Relaxed structures from a DFT study of the aqueous cleavage of the Hf-O bond of Hf(OH)3-OHf(OH)3 (a cluster model of HfO2) by two HF; 3 further explicit waters, its parts already together

They can include metastable forms and fragments. Learned potentials proposed many of the starting structures.

The reactants' complex (2 F, 14 H, 2 Hf and 10 O atoms, singlet), relaxed in B3LYP-D4 in a continuum of water:
28
pbc="F F F"
O -0.306 2.863 -1.822
Hf 0.564 1.592 -0.565
O 1.455 2.989 0.533
O 2.417 1.277 -1.796
O -1.143 1.14 0.576
Hf -2.003 -0.732 1.418
O -0.255 -0.754 2.495
O -1.878 -1.408 -0.515
O -3.493 0.531 1.953
F 2.308 -1.177 -2.605
F 2.689 -2.084 -0.517
O -0.051 -0.152 -1.831
O 1.514 0.004 0.726
O -2.773 -2.364 2.181
H -0.906 2.701 -2.562
H 2.109 2.915 1.241
H 3.263 1.521 -1.389
H 2.54 -1.713 -1.494
H -2.08 -2.333 -0.718
H -4.277 0.185 2.401
H -1.764 1.88 0.662
H -0.053 -1.525 3.044
H -0.749 -0.739 -1.383
H 0.666 -0.719 -2.198
H 1.947 -0.779 0.314
H 0.921 -0.34 1.466
H 2.526 0.361 -2.187
H -3.184 -3.141 2.569

The products' complex (2 F, 14 H, 2 Hf and 10 O atoms, singlet), relaxed in B3LYP-D4 in a continuum of water:
28
pbc="F F F"
O 3.47 1.027 -0.445
Hf 1.969 0.181 0.614
O 3.109 -0.894 1.883
O 0.658 1.428 -0.759
O 1.454 -1.415 -0.578
Hf -2.739 -0.878 -1.043
O -1.708 -1.25 0.886
O -0.745 -1.539 -1.873
O -1.858 1.003 -0.934
F -3.299 -2.798 -0.765
F -3.214 -0.869 -2.981
O 2.226 2.136 1.865
O 0.228 0.143 1.755
O -4.484 -0.192 -0.326
H 3.611 1.944 -0.712
H 4.07 -0.993 1.839
H 0.993 1.676 -1.633
H 0.141 -1.494 -1.36
H -0.545 -1.426 -2.814
H -2.325 1.745 -0.524
H 1.812 -2.296 -0.402
H -0.919 -0.684 1.243
H 3.115 2.524 1.906
H 1.869 2.171 2.767
H -1.62 -2.147 1.242
H -0.137 0.912 2.215
H -0.35 1.263 -0.844
H -4.781 0.722 -0.222

An intermediate (2 F, 14 H, 2 Hf and 10 O atoms, singlet), relaxed in B3LYP-D4 in a continuum of water:
28
pbc="F F F"
O -0.53 -0.151 3.415
Hf 0.513 -0.727 1.803
O 1.641 -2.043 2.721
O 1.583 -1.291 -0.111
O -0.636 0.553 0.524
Hf -1.265 0.544 -1.585
O -1.967 0.677 -3.474
O -2.011 -1.31 -1.067
O 0.571 -0.227 -2.19
F -2.743 1.765 -0.934
F 1.935 2.441 -0.097
O 1.906 0.938 1.788
O -0.973 -2.199 1.09
O -0.047 2.466 -1.626
H -1.252 0.491 3.422
H 2.257 -2.743 2.957
H 1.731 -2.236 -0.267
H 0.766 2.474 -1.003
H -2.313 -1.94 -1.737
H 1.221 0.314 -2.659
H -0.915 1.363 0.978
H -2.789 1.097 -3.762
H 2.814 0.799 2.098
H 1.931 1.605 0.953
H -1.428 -1.933 0.202
H -0.701 -3.128 1.018
H 1.228 -0.89 -0.987
H -0.527 3.294 -1.469

An intermediate (2 F, 14 H, 2 Hf and 10 O atoms, singlet), relaxed in B3LYP-D4 in a continuum of water:
28
pbc="F F F"
O -1.507 -1.489 2.608
Hf -0.248 -1.578 1.04
O -1.55 -2.166 -0.435
O 1.421 -0.459 2.097
O -0.671 0.477 0.485
Hf -0.877 1.61 -1.353
O 0.579 0.412 -2.213
O 0.451 2.979 -0.643
O -2.286 -0.119 -1.858
F -1.306 2.43 -3.134
F -2.529 2.494 -0.6
O 0.623 -3.286 1.596
O 1.275 -1.49 -0.662
O 2.323 1.714 0.9
H -2.213 -0.839 2.722
H -3.238 0.027 -1.745
H 2.188 -0.976 2.387
H 1.47 -3.727 1.454
H 0.182 3.81 -0.225
H -2.055 -0.963 -1.337
H 1.772 0.379 1.662
H 2.693 2.374 1.505
H -1.366 -2.942 -0.983
H 1.062 -0.742 -1.329
H -0.619 1.075 1.246
H 2.199 -1.373 -0.396
H 1.643 2.2 0.36
H 0.585 0.166 -3.148

An intermediate (2 F, 14 H, 2 Hf and 10 O atoms, singlet), relaxed in B3LYP-D4 in a continuum of water:
28
pbc="F F F"
O 0.177 -1.146 -2.171
Hf 1.039 0.874 -1.69
O -0.339 1.64 -2.923
O 1.393 2.456 -0.516
O -0.839 0.566 -0.054
Hf -1.053 -1.278 1.651
O -1.354 -2.777 2.924
O -0.584 -2.349 -0.068
O 0.984 -0.894 1.901
F -2.984 -1.047 1.111
F -1.337 0.309 2.931
O 2.154 -0.469 -0.296
O 2.636 0.921 -2.879
O -0.735 2.585 1.638
H -0.145 -1.689 -1.351
H -0.96 1.206 -3.522
H 0.869 2.717 0.259
H 1.711 -0.655 0.626
H -0.836 -3.278 -0.173
H 2.448 -1.326 -0.641
H -0.981 1.931 2.33
H -1.651 0.543 -0.589
H -0.885 1.419 0.474
H 1.291 -0.257 2.562
H -1.443 3.247 1.636
H 2.662 1.126 -3.824
H -0.545 -1.154 -2.817
H -0.693 -3.224 3.47

An intermediate (2 F, 14 H, 2 Hf and 10 O atoms, singlet), relaxed in B3LYP-D4 in a continuum of water:
28
pbc="F F F"
O -2.182 -1.669 0.092
Hf -1.586 -0.243 -1.282
O -1.545 1.304 0.489
O -3.374 0.677 -1.62
O 0.352 -0.531 -0.755
Hf 1.474 -0.718 0.818
O 2.823 0.722 0.292
O 2.408 -1.216 2.892
O -0.1 -2.21 1.528
F 2.613 -2.293 0.306
F 0.466 0.586 2.048
O -1.667 -1.361 -2.964
O -0.65 1.543 -2.366
O 1.62 2.499 -1.373
H -3.077 -1.717 0.456
H -2.38 1.435 0.965
H -3.742 1.522 -1.336
H -0.991 -2.013 -3.194
H 2.013 -0.916 3.726
H -0.286 -2.299 2.476
H 2.095 1.862 -0.773
H 0.214 1.906 -2.003
H 2.259 2.727 -2.064
H 3.472 1.105 0.898
H -0.855 1.117 1.172
H -1.219 2.304 -2.558
H 2.834 -2.069 3.078
H -0.988 -2.054 1.052
